Relaxed point defects in DySF (P4/nmm)

Each is one defect in a periodic cell, named by the atoms that it adds and removes. Nearby atoms may have rearranged, and its site needn't be the most stable one. Unless it was free, the lattice is the bulk crystal's, which may come from another functional.

One F vacancy (Dy16F15S16, charge -1), loosely relaxed in r2SCAN+rVV10:
47
Lattice="0 7.5022 -6.7636 7.5022 0 -6.7636 -7.5022 0 -6.7636" pbc="T T T"
S -0.942 6.561 -17.897
S 0.934 4.702 -15.927
Dy -0.935 2.818 -15.075
Dy -0.942 6.561 -15.076
Dy 2.815 6.556 -15.075
Dy -4.695 6.571 -15.013
F 0.918 2.832 -13.529
F -0.938 4.69 -13.53
F 2.814 4.705 -13.522
F -2.796 6.546 -13.528
F 0.937 6.566 -13.529
F 4.687 6.565 -13.529
Dy 0.945 0.932 -12.046
Dy -2.807 4.693 -11.983
Dy 0.929 4.688 -11.982
Dy 4.697 4.69 -11.976
S 2.805 2.808 -11.176
S -4.684 6.57 -11.177
S -4.688 2.803 -11.116
S -0.951 2.817 -11.13
S -0.927 6.564 -11.129
S 2.81 6.577 -11.116
S 0.951 0.935 -9.178
S 4.674 0.941 -9.178
S -2.81 4.693 -9.16
S 0.931 4.684 -9.16
S 4.693 4.676 -9.163
S -2.825 0.933 -9.118
Dy -0.938 2.819 -8.318
Dy 2.811 2.823 -8.312
Dy -0.938 6.558 -8.318
Dy -4.683 2.805 -8.248
F -0.924 0.939 -6.772
F 2.813 0.939 -6.765
F 6.548 0.936 -6.773
F -2.795 2.835 -6.765
F 0.937 2.813 -6.764
F 4.688 2.814 -6.765
F -0.939 4.689 -6.766
F 2.81 4.674 -6.758
F 0.918 6.546 -6.766
Dy -2.823 0.946 -5.281
Dy 0.927 0.939 -5.219
Dy 4.698 0.936 -5.219
Dy 0.927 4.69 -5.213
S -0.934 2.817 -4.369
S 0.947 0.944 -2.353

One Dy vacancy (Dy15F16S16, charge -2, atomic moments summing to 0.7 μB), loosely relaxed in r2SCAN+rVV10:
47
Lattice="0 7.5022 -6.7636 7.5022 0 -6.7636 -7.5022 0 -6.7636" pbc="T T T"
S -0.963 6.541 -17.917
S 0.929 4.715 -15.948
Dy -0.943 6.556 -15.058
Dy 2.813 6.557 -15.092
Dy -0.921 2.795 -14.998
Dy -4.71 6.58 -14.999
F 0.94 2.949 -13.636
F -2.83 2.83 -13.522
F -4.673 4.673 -13.52
F -0.957 4.703 -13.522
F 2.823 4.705 -13.535
F -2.801 6.545 -13.522
F 0.935 6.543 -13.515
F 4.67 6.551 -13.538
Dy 0.946 4.594 -12.002
Dy 4.688 4.689 -11.964
Dy -2.814 4.689 -11.921
S 2.836 2.835 -11.153
S -4.692 2.809 -11.11
S -0.947 2.816 -11.141
S -4.684 6.558 -11.141
S -0.938 6.568 -11.11
S 2.804 6.573 -11.122
S -2.787 0.929 -9.184
S 4.657 0.944 -9.184
S 0.945 4.659 -9.184
S 0.937 0.936 -9.101
S -2.816 4.687 -9.115
S 4.687 4.688 -9.129
Dy -0.941 2.817 -8.329
Dy 2.816 2.82 -8.294
Dy -4.713 2.792 -8.243
Dy -0.917 6.582 -8.243
F -4.554 0.941 -6.875
F 6.427 0.933 -6.875
F 0.932 6.427 -6.872
F -0.959 0.936 -6.754
F 2.831 0.938 -6.753
F -2.797 2.825 -6.773
F 0.936 2.832 -6.751
F -0.951 4.67 -6.772
Dy -2.909 0.949 -5.24
Dy 0.935 0.936 -5.233
Dy 4.782 0.925 -5.24
Dy 0.923 4.782 -5.239
S -0.932 2.803 -4.358
S 0.937 0.937 -2.413

One interstitial F atom (Dy16F17S16, charge +1), loosely relaxed in r2SCAN+rVV10:
49
Lattice="0 7.5022 -6.7636 7.5022 0 -6.7636 -7.5022 0 -6.7636" pbc="T T T"
S -0.955 6.569 -17.933
S 1.049 4.783 -15.956
Dy -0.985 2.783 -15.099
Dy -4.673 6.625 -15.109
Dy -0.962 6.627 -15.092
Dy 2.861 6.643 -14.851
F -0.884 4.715 -13.651
F 0.935 2.881 -13.639
F -2.811 6.59 -13.567
F 2.831 4.715 -13.542
F -4.682 4.768 -13.505
F -6.497 6.614 -13.515
F 0.929 6.607 -13.535
F 4.735 6.612 -13.539
Dy 0.986 0.927 -12.015
Dy -2.844 4.687 -12.011
Dy 0.93 4.709 -12.035
Dy 4.674 4.733 -12.001
F -4.449 7.373 -11.791
S -4.708 2.803 -11.176
S -0.924 2.856 -11.215
S 2.809 2.872 -11.193
S -0.979 6.584 -11.194
S 2.809 6.597 -11.181
S -5.325 5.939 -10.516
S 4.638 0.923 -9.245
S -2.785 0.968 -9.226
S 0.96 0.975 -9.207
S -2.791 4.726 -9.2
S 0.957 4.743 -9.18
S 4.695 4.716 -9.193
Dy -4.642 2.824 -8.357
Dy -0.924 2.848 -8.409
Dy 2.817 2.852 -8.378
Dy -0.931 6.6 -8.377
F -4.658 1.068 -6.965
F 0.932 2.795 -6.857
F -0.975 4.725 -6.859
F -0.916 0.986 -6.826
F 2.832 1.011 -6.778
F 6.579 0.959 -6.817
F 4.69 2.85 -6.812
F -2.763 2.879 -6.824
Dy 0.817 4.604 -5.492
Dy -2.728 1.074 -5.368
Dy 0.943 0.946 -5.24
Dy 4.712 0.966 -5.248
S -0.918 2.863 -4.383
S 0.914 0.966 -2.455

One interstitial F atom (Dy16F17S16, charge -1), loosely relaxed in r2SCAN+rVV10:
49
Lattice="0 7.5022 -6.7636 7.5022 0 -6.7636 -7.5022 0 -6.7636" pbc="T T T"
S -0.972 6.604 -17.864
S 0.89 4.727 -15.92
Dy -0.974 2.83 -15.054
Dy -0.938 6.599 -15.055
Dy 2.8 6.6 -14.997
F -2.822 2.839 -13.517
F 0.714 2.923 -13.509
F -4.707 4.722 -13.533
F -0.952 4.701 -13.509
F 2.793 4.691 -13.53
F -2.567 6.513 -13.473
F 0.902 6.585 -13.522
F 4.679 6.582 -13.514
F -4.691 7.364 -13.355
Dy 1.023 0.959 -12.086
Dy -2.81 4.742 -11.992
Dy 0.896 4.686 -11.995
Dy 4.686 4.685 -11.968
S -4.708 2.837 -11.191
S 2.797 6.589 -11.209
S -0.965 2.814 -11.096
S -0.939 6.609 -11.087
S 2.793 2.884 -10.956
S -4.706 6.547 -10.947
S 0.926 0.964 -9.164
S 4.664 0.966 -9.163
S -2.805 4.721 -9.163
S 0.883 4.696 -9.163
S -2.864 0.962 -9.089
S 4.7 4.7 -9.149
Dy 2.781 6.467 -8.463
Dy -4.704 2.952 -8.426
Dy -0.943 2.836 -8.271
Dy -0.984 6.586 -8.272
Dy 2.792 2.825 -8.236
F -0.916 0.975 -6.752
F 2.793 0.963 -6.757
F 6.509 0.964 -6.754
F 0.909 2.846 -6.75
F -2.627 2.928 -6.722
F -0.96 4.707 -6.738
F 0.69 6.499 -6.722
F -4.71 1.966 -6.577
Dy -2.927 0.954 -5.322
Dy 0.892 0.961 -5.198
Dy 4.7 0.969 -5.198
Dy 0.906 4.741 -5.212
S -0.944 2.819 -4.335
S 0.948 0.96 -2.324

One interstitial S atom (Dy16F16S17, charge -2), loosely relaxed in r2SCAN+rVV10:
49
Lattice="0 7.5022 -6.7636 7.5022 0 -6.7636 -7.5022 0 -6.7636" pbc="T T T"
S -0.956 6.555 -17.881
S 0.931 4.665 -15.937
Dy 2.816 6.563 -15.187
Dy -0.868 2.82 -15.007
Dy -4.678 6.557 -15.03
Dy -1.013 6.552 -15.01
F 2.812 4.726 -13.615
F 0.937 6.57 -13.558
F 0.943 2.815 -13.515
F -0.94 4.687 -13.531
F -6.558 6.564 -13.501
F -2.818 6.562 -13.512
F 4.691 6.567 -13.539
F -0.897 0.935 -13.44
Dy -2.808 4.603 -12.014
Dy 0.928 4.777 -12.018
Dy 4.695 4.761 -12.044
Dy 0.939 0.938 -11.865
S -4.692 2.738 -11.156
S 2.803 3.237 -11.235
S -4.688 6.14 -11.225
S 2.812 6.638 -11.156
S -0.952 2.821 -11.134
S -0.924 6.556 -11.134
S 2.822 0.945 -10.144
S -2.8 4.67 -9.154
S 0.928 4.702 -9.153
S 4.693 4.701 -9.174
S -2.887 0.939 -9.135
S 0.517 0.945 -9.063
S 5.115 0.925 -9.054
Dy 2.814 2.812 -8.417
Dy -4.694 2.819 -8.265
Dy -1.021 2.815 -8.277
Dy -0.853 6.557 -8.274
F 2.813 0.936 -6.889
F 0.938 2.808 -6.775
F 4.688 2.806 -6.787
F -0.937 4.686 -6.76
F 2.815 4.657 -6.848
F -0.97 0.938 -6.68
F -2.817 2.811 -6.735
F -4.688 0.936 -6.64
Dy 0.933 0.938 -5.261
Dy 4.695 0.928 -5.261
Dy 0.93 4.62 -5.28
Dy -2.813 0.936 -5.107
S -0.916 2.818 -4.355
S 1.013 0.937 -2.371

One interstitial Dy atom (Dy17F16S16, charge +3), loosely relaxed in r2SCAN+rVV10:
49
Lattice="0 7.5022 -6.7636 7.5022 0 -6.7636 -7.5022 0 -6.7636" pbc="T T T"
S -0.938 6.565 -17.773
S 1.025 4.601 -15.81
Dy -0.925 2.817 -15.045
Dy -4.685 6.578 -15.044
Dy -0.938 6.565 -14.995
Dy 2.809 6.552 -15.046
F -2.643 2.815 -13.598
F -4.689 4.86 -13.598
F -0.903 0.88 -13.485
F -0.901 4.748 -13.47
F 0.878 6.527 -13.47
F 4.746 6.53 -13.484
F -6.623 6.6 -13.484
F -2.756 6.602 -13.469
F 0.738 2.808 -13.284
F 2.816 4.891 -13.284
Dy -2.736 4.767 -12.105
Dy 0.862 0.864 -11.818
Dy 0.871 4.756 -11.777
Dy 4.764 4.765 -11.816
S 2.814 2.814 -11.159
S -1.03 2.809 -11.055
S -4.694 6.473 -11.055
S 2.818 6.657 -11.054
S -0.938 6.565 -10.972
Dy -4.691 2.811 -9.725
S 0.934 0.935 -9.096
S 4.693 0.933 -9.09
S 0.932 4.695 -9.09
S 4.691 4.693 -9.095
S -2.902 1.027 -9.047
S -2.91 4.593 -9.045
Dy -0.951 2.81 -8.281
Dy 2.813 2.814 -8.212
Dy -0.938 6.564 -8.212
Dy -4.687 2.816 -7.059
F 2.811 0.767 -6.835
F 0.765 2.813 -6.833
F -0.976 0.878 -6.706
F -0.974 4.749 -6.719
F -4.695 0.738 -6.522
F -2.612 2.819 -6.52
Dy 0.859 0.86 -5.343
Dy 4.761 0.866 -5.336
S 2.812 2.814 -5.288
Dy 0.865 4.762 -5.335
Dy -2.747 0.872 -5.014
S -0.846 2.819 -4.29
S 1.03 1.031 -2.283

F in place of one S atom (Dy16F17S15, charge +1), loosely relaxed in r2SCAN+rVV10:
48
Lattice="0 7.5022 -6.7636 7.5022 0 -6.7636 -7.5022 0 -6.7636" pbc="T T T"
S -0.867 6.626 -17.833
S 0.937 4.69 -15.928
Dy -0.951 2.784 -15.086
Dy -4.695 6.555 -15.091
Dy -0.997 6.502 -15.039
Dy 2.872 6.508 -15.033
F 0.939 6.616 -13.658
F 0.941 2.807 -13.564
F -4.69 4.691 -13.522
F -0.948 4.668 -13.535
F 2.826 4.668 -13.532
F -2.831 6.548 -13.52
F 4.711 6.546 -13.516
Dy 0.938 0.94 -12.127
Dy -2.824 4.673 -11.988
Dy 0.938 4.672 -12.011
Dy 4.699 4.675 -11.978
S -0.931 6.557 -11.17
S 2.809 6.557 -11.17
S -4.687 2.799 -11.138
S -0.887 2.763 -11.117
S 2.763 2.763 -11.113
S -4.758 6.625 -11.078
S -2.79 0.918 -9.172
S 4.662 0.919 -9.168
S -2.801 4.67 -9.166
S 0.938 4.683 -9.175
S 4.676 4.67 -9.165
F 0.941 1.359 -8.831
Dy -4.667 2.787 -8.315
Dy -0.887 2.777 -8.297
Dy 2.767 2.777 -8.304
Dy -0.932 6.553 -8.324
F -4.682 0.924 -6.791
F -0.891 0.916 -6.84
F 2.776 0.919 -6.832
F 6.561 0.923 -6.791
F -2.801 2.798 -6.758
F 0.941 2.826 -6.752
F 4.68 2.8 -6.762
F -0.933 4.69 -6.755
F 0.937 6.558 -6.787
Dy -2.821 0.932 -5.235
Dy 0.939 0.935 -5.242
Dy 4.694 0.935 -5.24
Dy 0.941 4.69 -5.231
S -0.939 2.801 -4.377
S 0.937 0.928 -2.415

F in place of one Dy atom (Dy15F17S16, charge -2), relaxed in r2SCAN+rVV10:
48
Lattice="0 7.5022 -6.7636 7.5022 0 -6.7636 -7.5022 0 -6.7636" pbc="T T T"
S -0.983 6.515 -17.899
S 0.901 4.694 -15.978
Dy 2.769 6.523 -15.128
Dy -0.917 6.579 -15.095
Dy -0.957 2.731 -15.034
Dy -4.768 6.546 -15.029
F 0.848 2.951 -13.73
F -1.053 4.666 -13.647
F -2.834 6.449 -13.647
F 4.649 6.546 -13.569
F 2.794 4.608 -13.483
F 0.909 6.456 -13.519
Dy 4.779 4.777 -12.123
Dy 0.979 4.475 -11.971
Dy -2.83 4.67 -11.956
F 2.198 2.265 -11.889
S -0.995 2.841 -11.156
S -4.657 6.512 -11.158
S -0.976 6.525 -11.163
S -4.72 2.779 -11.137
S 2.797 6.553 -11.131
S 3.284 3.281 -10.625
S -2.806 0.897 -9.209
S 4.628 0.885 -9.17
S 4.512 4.501 -9.227
S 0.888 4.624 -9.169
S 0.934 0.932 -9.087
S -2.861 4.638 -9.101
Dy -0.975 2.766 -8.364
Dy -4.757 2.741 -8.27
Dy -0.945 6.554 -8.287
Dy 2.712 2.709 -8.066
F -4.551 0.855 -6.947
F 6.416 0.898 -6.882
F 0.902 6.414 -6.881
F -1.04 0.903 -6.755
F 4.645 2.786 -6.757
F -0.952 4.646 -6.806
F 2.79 4.643 -6.758
F 2.809 0.857 -6.708
F -2.888 2.791 -6.716
F 0.862 2.805 -6.706
Dy 0.887 0.879 -5.234
Dy 4.779 0.927 -5.215
Dy -3.002 0.966 -5.208
Dy 0.932 4.778 -5.216
S -0.943 2.792 -4.369
S 0.9 0.895 -2.439

F in place of one Dy atom (Dy15F17S16, charge -4), loosely relaxed in r2SCAN+rVV10:
48
Lattice="0 7.5022 -6.7636 7.5022 0 -6.7636 -7.5022 0 -6.7636" pbc="T T T"
S -1.03 6.195 -17.735
S 0.958 4.694 -15.919
Dy -0.935 2.822 -15.083
Dy 2.8 6.596 -15.051
Dy -4.726 6.564 -15.027
Dy -0.934 6.552 -15.02
F 0.899 2.966 -13.641
F -2.753 2.784 -13.503
F -0.97 4.715 -13.534
F 2.812 4.705 -13.514
F -2.828 6.546 -13.529
F 0.931 6.508 -13.481
F 4.747 6.565 -13.511
Dy 0.946 4.607 -11.966
Dy -2.05 0.932 -11.901
F 0.012 0.921 -11.899
Dy 4.623 4.64 -11.93
Dy -2.878 4.72 -11.938
S -4.679 2.801 -11.112
S 2.793 2.807 -11.134
S -4.703 6.541 -11.13
S -0.943 6.595 -11.123
S 2.828 6.56 -11.123
S -1.036 3.157 -10.979
S -2.751 0.923 -9.175
S 4.608 0.928 -9.235
S 0.968 4.658 -9.16
S 4.618 4.633 -9.085
S -2.882 4.715 -9.075
S 0.875 0.928 -9.05
Dy 2.793 2.747 -8.272
Dy -0.942 2.807 -8.269
Dy -0.935 6.529 -8.308
Dy -4.732 2.794 -8.246
F 6.409 0.925 -7.171
F -4.572 0.927 -6.895
F 0.906 6.389 -6.883
F 2.793 0.921 -6.784
F -2.828 2.808 -6.762
F -0.965 4.64 -6.768
F 2.818 4.646 -6.755
F -0.991 0.926 -6.707
F 0.928 2.845 -6.717
Dy -2.95 0.929 -5.225
Dy 1 0.925 -5.231
Dy 0.94 4.754 -5.213
S -0.941 2.756 -4.365
S 0.964 0.928 -2.438

F in place of one Dy atom (Dy15F17S16, charge -3, atomic moments summing to 0.8 μB), loosely relaxed in r2SCAN+rVV10:
48
Lattice="0 7.5022 -6.7636 7.5022 0 -6.7636 -7.5022 0 -6.7636" pbc="T T T"
S -1.054 6.19 -17.66
S 0.974 4.693 -15.925
Dy -0.916 2.82 -15.051
Dy 2.823 6.588 -15.091
Dy -4.705 6.578 -15.016
Dy -0.903 6.582 -14.951
F 0.925 2.945 -13.634
F -2.804 2.844 -13.548
F -0.949 4.72 -13.536
F 2.822 4.705 -13.534
F 0.966 6.521 -13.476
F -2.804 6.553 -13.523
F 4.752 6.556 -13.491
Dy -2.505 0.942 -11.958
Dy 0.941 4.597 -11.976
Dy 4.619 4.618 -12.004
Dy -2.837 4.724 -11.94
F -0.384 0.591 -11.673
S -4.664 2.793 -11.117
S 2.812 2.814 -11.147
S -1.016 3.045 -11.078
S -4.7 6.542 -11.142
S -0.925 6.6 -11.124
S 2.84 6.578 -11.123
S -2.739 0.924 -9.177
S 4.641 0.938 -9.233
S 0.971 4.675 -9.176
S -2.83 4.713 -9.09
S 4.7 4.692 -9.148
S 0.922 0.933 -9.031
Dy -0.923 2.824 -8.325
Dy 2.819 2.78 -8.312
Dy -0.915 6.574 -8.285
Dy -4.708 2.791 -8.248
F 6.386 0.968 -7.075
F -4.562 0.93 -6.887
F 0.906 6.41 -6.858
F -2.806 2.807 -6.776
F -0.947 4.657 -6.755
F 2.842 4.672 -6.784
F -0.973 0.948 -6.712
F 2.897 0.93 -6.746
F 0.958 2.853 -6.73
Dy -2.932 0.931 -5.224
Dy 0.99 0.934 -5.248
Dy 0.971 4.738 -5.233
S -0.927 2.777 -4.365
S 0.965 0.934 -2.432

S in place of one Dy atom (Dy15F16S17, charge +1), loosely relaxed in r2SCAN+rVV10:
48
Lattice="0 7.5022 -6.7636 7.5022 0 -6.7636 -7.5022 0 -6.7636" pbc="T T T"
S -0.751 6.686 -17.836
S 0.94 4.713 -15.966
Dy -0.889 2.762 -15.054
Dy -0.973 6.524 -14.973
Dy -4.729 6.599 -15.049
Dy 2.856 6.509 -14.942
F 0.924 2.928 -13.627
F 0.932 6.578 -13.558
F -4.646 4.683 -13.525
F -0.961 4.673 -13.544
F 2.823 4.662 -13.503
F -2.835 6.515 -13.491
F 4.712 6.517 -13.457
Dy -2.759 4.612 -12.051
Dy 0.924 4.591 -12.003
Dy 4.626 4.619 -11.956
S 0.989 0.551 -11.218
S -4.699 2.815 -11.159
S 2.826 6.549 -11.159
S -0.968 6.551 -11.16
S 2.789 2.744 -11.134
S -0.965 2.809 -11.122
S -4.868 6.683 -11.049
S -2.791 0.916 -9.196
S 0.928 0.944 -9.187
S 4.654 0.915 -9.2
S -2.882 4.735 -9.187
S 0.932 4.662 -9.183
S 4.742 4.737 -9.239
Dy -4.745 2.762 -8.255
Dy -1.034 2.89 -8.345
Dy 2.874 2.865 -8.341
Dy -0.915 6.593 -8.259
F 0.936 2.753 -6.863
F -4.562 0.902 -6.837
F -0.908 0.942 -6.831
F 2.789 0.944 -6.823
F 6.425 0.924 -6.849
F -2.822 2.83 -6.777
F 4.684 2.84 -6.818
F 0.941 6.413 -6.805
F -0.989 4.679 -6.739
Dy -2.827 0.957 -5.29
Dy 4.718 0.966 -5.28
Dy 0.928 4.609 -5.338
Dy 0.946 0.905 -5.209
S -0.936 2.798 -4.396
S 0.927 0.922 -2.425

S in place of one Dy atom (Dy15F16S17, charge -1), loosely relaxed in r2SCAN+rVV10:
48
Lattice="0 7.5022 -6.7636 7.5022 0 -6.7636 -7.5022 0 -6.7636" pbc="T T T"
S -1.068 6.573 -17.74
S 0.938 4.746 -15.95
Dy 2.889 6.512 -15.066
Dy -0.903 2.777 -15.033
Dy -4.708 6.593 -15.028
Dy -0.979 6.529 -14.919
F 0.928 2.941 -13.643
F 0.953 6.59 -13.569
F -0.948 4.688 -13.542
F 2.822 4.684 -13.531
F -2.805 6.533 -13.541
F 4.702 6.538 -13.488
Dy 0.934 4.587 -11.989
Dy 4.643 4.611 -12.009
Dy -6.492 4.845 -11.955
Dy -2.763 4.684 -11.942
S 0.531 0.333 -11.268
S -4.721 2.826 -11.157
S 2.809 2.803 -11.158
S -0.895 6.571 -11.15
S 2.815 6.572 -11.158
S -1.02 2.907 -11.118
S -4.44 6.444 -11.085
S 0.898 0.833 -9.291
S -2.808 0.948 -9.191
S 4.692 0.948 -9.187
S 0.947 4.674 -9.192
S 4.729 4.727 -9.22
S -2.794 4.675 -9.08
Dy 2.854 2.856 -8.367
Dy -0.97 2.845 -8.329
Dy -0.909 6.584 -8.269
Dy -4.718 2.768 -8.24
F -4.559 0.915 -6.856
F 2.799 0.93 -6.861
F 0.952 2.684 -6.94
F -0.925 0.932 -6.815
F 6.413 0.915 -6.835
F -2.796 2.812 -6.762
F 4.664 2.853 -6.817
F 2.817 4.675 -6.812
F 0.924 6.456 -6.835
F -0.919 4.705 -6.719
Dy 4.696 1.014 -5.271
Dy -2.877 0.929 -5.227
Dy 0.938 0.95 -5.241
S -0.898 2.829 -4.4
S 0.943 0.935 -2.413

S in place of one Dy atom (Dy15F16S17, charge -3), loosely relaxed in r2SCAN+rVV10:
48
Lattice="0 7.5022 -6.7636 7.5022 0 -6.7636 -7.5022 0 -6.7636" pbc="T T T"
S -0.94 6.564 -17.926
S 0.915 4.725 -16.005
Dy -0.995 2.78 -15.118
Dy -4.718 6.503 -15.117
Dy 2.772 6.528 -15.105
Dy -0.94 6.559 -15.063
F 0.759 3.024 -13.866
F -1.013 4.699 -13.564
F -2.801 6.485 -13.563
F 2.787 4.619 -13.481
F 0.918 6.462 -13.499
F 4.658 6.537 -13.546
Dy 0.925 4.495 -11.986
Dy -2.82 4.678 -11.952
Dy 4.759 4.756 -12.008
S 1.93 1.93 -11.85
S 2.791 6.555 -11.152
S -4.722 2.776 -11.135
S -1.052 2.859 -11.123
S -4.636 6.447 -11.123
S -0.96 6.543 -11.121
S 3.109 3.108 -10.731
S -2.777 0.909 -9.241
S 4.619 0.888 -9.177
S 0.892 4.616 -9.176
S 4.68 4.677 -9.161
S -2.857 4.646 -9.077
S 0.934 0.933 -8.975
Dy -0.973 2.77 -8.342
Dy -0.935 6.564 -8.258
Dy -4.755 2.743 -8.24
Dy 2.765 2.761 -8.093
F -4.473 0.756 -7.102
F 6.417 0.932 -6.901
F 0.935 6.413 -6.9
F 4.667 2.81 -6.772
F -0.964 4.655 -6.784
F 2.813 4.663 -6.771
F -1.04 0.916 -6.737
F 2.847 0.888 -6.698
F -2.882 2.787 -6.717
F 0.89 2.845 -6.698
Dy -3.006 0.926 -5.222
Dy 0.892 0.891 -5.246
Dy 4.792 0.929 -5.227
Dy 0.929 4.789 -5.226
S -0.946 2.787 -4.389
S 0.904 0.899 -2.448

S in place of one Dy atom (Dy15F16S17, charge -2, atomic moments summing to 0.7 μB), loosely relaxed in r2SCAN+rVV10:
48
Lattice="0 7.5022 -6.7636 7.5022 0 -6.7636 -7.5022 0 -6.7636" pbc="T T T"
S -0.938 6.562 -17.932
S 0.914 4.705 -15.984
Dy -0.943 2.777 -15.07
Dy -0.955 6.545 -15.104
Dy 2.798 6.518 -15.089
Dy -4.723 6.555 -15.07
F 0.894 2.978 -13.755
F -0.985 4.688 -13.574
F -2.812 6.514 -13.573
F 2.796 4.625 -13.485
F 0.918 6.517 -13.55
F 4.664 6.544 -13.549
Dy 0.89 4.533 -11.986
Dy -2.83 4.668 -11.957
Dy 4.757 4.755 -12.026
S 1.698 1.688 -11.56
S -4.72 2.78 -11.155
S 2.789 6.55 -11.153
S -1.09 2.878 -11.113
S -4.621 6.406 -11.112
S -0.956 6.545 -11.135
S 3.029 3.032 -10.846
S -2.794 0.912 -9.221
S 4.623 0.912 -9.185
S 0.913 4.622 -9.185
S 4.658 4.655 -9.192
S 0.953 0.949 -9.092
S -2.837 4.663 -9.088
Dy -4.726 2.773 -8.323
Dy -0.98 2.796 -8.326
Dy -0.921 6.578 -8.257
Dy 2.795 2.793 -8.114
F -4.521 0.891 -6.994
F 6.425 0.938 -6.891
F 0.941 6.423 -6.889
F -0.984 0.916 -6.787
F 4.671 2.814 -6.776
F -0.957 4.66 -6.786
F 2.817 4.669 -6.777
F 2.815 0.9 -6.745
F -2.876 2.795 -6.72
F 0.903 2.812 -6.744
Dy -2.971 0.889 -5.222
Dy 0.899 0.897 -5.238
Dy 4.78 0.927 -5.227
Dy 0.928 4.778 -5.226
S -0.951 2.786 -4.389
S 0.916 0.914 -2.443

Dy in place of one F atom (Dy17F15S16, charge +2), loosely relaxed in r2SCAN+rVV10:
48
Lattice="0 7.5022 -6.7636 7.5022 0 -6.7636 -7.5022 0 -6.7636" pbc="T T T"
S -0.912 6.567 -17.949
S 0.973 4.78 -16.013
Dy -1 6.465 -14.988
Dy 2.904 6.506 -15.003
F 0.936 3.021 -13.758
F -2.747 2.84 -13.589
F -4.607 4.708 -13.591
F -0.986 4.655 -13.587
F 2.897 4.673 -13.585
F -2.815 6.519 -13.586
F 4.759 6.541 -13.581
F 0.948 6.41 -13.474
Dy 4.704 4.685 -12.085
Dy -2.807 4.71 -12.049
Dy 0.942 4.682 -12.026
S 2.706 2.654 -11.342
S -4.788 6.714 -11.321
S -4.653 2.818 -11.213
S -0.933 2.817 -11.195
S -0.911 6.565 -11.193
S 2.846 6.559 -11.222
Dy 0.781 0.952 -10.678
S 4.63 0.937 -9.252
S 0.963 4.591 -9.25
S 4.697 4.638 -9.316
S -2.791 4.728 -9.267
S -2.716 0.938 -9.196
Dy 6.549 2.838 -8.48
Dy -4.582 2.879 -8.48
Dy -0.96 6.536 -8.453
Dy 2.905 6.504 -8.512
S 0.959 0.933 -8.338
Dy -0.99 2.906 -8.234
Dy 2.909 2.877 -8.211
F 6.534 0.934 -6.991
F 0.934 6.356 -6.993
F -2.809 2.859 -6.81
F -0.975 4.719 -6.806
F -1.042 0.937 -6.708
F 2.987 0.937 -6.721
F 0.955 2.963 -6.707
Dy -6.245 0.938 -6.502
Dy -2.779 0.938 -5.306
Dy 0.954 0.938 -5.32
Dy 4.737 0.94 -5.276
Dy 0.946 4.694 -5.258
S -0.918 2.816 -4.435
S 0.984 0.939 -2.404

Dy in place of one F atom (Dy17F15S16, charge +4), relaxed in r2SCAN+rVV10:
48
Lattice="0 7.5022 -6.7636 7.5022 0 -6.7636 -7.5022 0 -6.7636" pbc="T T T"
S -1.083 6.494 -17.829
S 0.899 4.835 -15.979
Dy -0.859 2.797 -15.004
Dy -1.01 6.574 -15
Dy 2.817 6.592 -14.992
F 2.828 4.658 -13.646
F 1.143 2.632 -13.548
F -2.774 2.847 -13.531
F -0.934 4.684 -13.533
F 0.904 6.526 -13.531
F 4.733 6.526 -13.531
F -6.39 6.73 -13.533
F -2.996 6.747 -13.53
F -0.893 0.928 -13.42
Dy 0.955 4.613 -12.062
Dy 4.671 4.623 -12.085
Dy -2.824 4.759 -12.06
Dy 0.565 0.92 -11.49
S 2.816 6.487 -11.353
S -4.684 2.884 -11.346
S 2.828 2.622 -11.249
S -4.698 6.749 -11.246
S -1.078 2.852 -11.09
S -0.788 6.519 -11.089
S 0.873 4.536 -9.236
S 4.734 4.538 -9.214
S -2.741 4.836 -9.235
S -2.996 0.946 -9.056
S 0.867 0.934 -8.944
S 4.766 0.936 -8.947
Dy -4.672 3.188 -8.794
Dy 2.806 6.184 -8.806
Dy -1.001 2.79 -8.216
Dy 2.818 2.782 -8.225
Dy -0.87 6.583 -8.217
F 2.807 4.721 -6.881
Dy -4.689 0.929 -6.773
F 2.817 0.935 -6.768
F -2.989 2.645 -6.776
F 0.904 2.849 -6.767
F -0.934 4.686 -6.769
F -0.973 0.949 -6.654
Dy 0.971 0.936 -5.308
Dy 4.663 0.938 -5.31
Dy 0.964 4.748 -5.32
Dy -2.433 0.949 -4.73
S -0.786 2.88 -4.304
S 1.127 0.919 -2.295

Dy in place of one F atom (Dy17F15S16, charge +3, atomic moments summing to 0.7 μB), loosely relaxed in r2SCAN+rVV10:
48
Lattice="0 7.5022 -6.7636 7.5022 0 -6.7636 -7.5022 0 -6.7636" pbc="T T T"
S -0.9 6.601 -17.955
S 0.974 4.8 -16.02
Dy -1.005 6.477 -14.968
Dy 2.906 6.516 -14.979
F 0.941 3.02 -13.783
F -2.742 2.841 -13.587
F -4.605 4.706 -13.605
F -0.988 4.659 -13.587
F 2.898 4.676 -13.601
F -2.84 6.537 -13.587
F 4.761 6.539 -13.576
F 0.946 6.407 -13.473
Dy -2.804 4.705 -12.065
Dy 4.701 4.684 -12.093
Dy 0.941 4.674 -12.03
S 2.708 2.642 -11.388
S -4.79 6.723 -11.348
S -4.658 2.83 -11.222
S -0.917 2.786 -11.203
S 2.843 6.546 -11.232
S -0.9 6.566 -11.187
Dy 0.817 0.954 -10.645
S 0.966 4.565 -9.259
S 4.702 4.636 -9.326
S -2.788 4.737 -9.286
S -2.764 0.942 -9.165
S 4.643 0.935 -9.23
Dy -4.593 2.937 -8.514
Dy 6.546 2.853 -8.482
Dy 2.897 6.448 -8.55
Dy -0.966 6.52 -8.447
S 0.956 0.935 -8.312
Dy -0.997 2.894 -8.206
Dy 2.914 2.866 -8.193
F 6.534 0.932 -6.974
F 0.941 6.351 -7.016
F -2.833 2.845 -6.815
F -0.98 4.719 -6.809
F -1.047 0.938 -6.696
F 2.989 0.938 -6.707
F 0.951 2.967 -6.705
Dy -6.293 0.935 -6.526
Dy 0.965 0.938 -5.327
Dy 4.73 0.941 -5.259
Dy 0.95 4.701 -5.264
Dy -2.743 0.935 -5.236
S -0.906 2.819 -4.426
S 1.013 0.936 -2.389
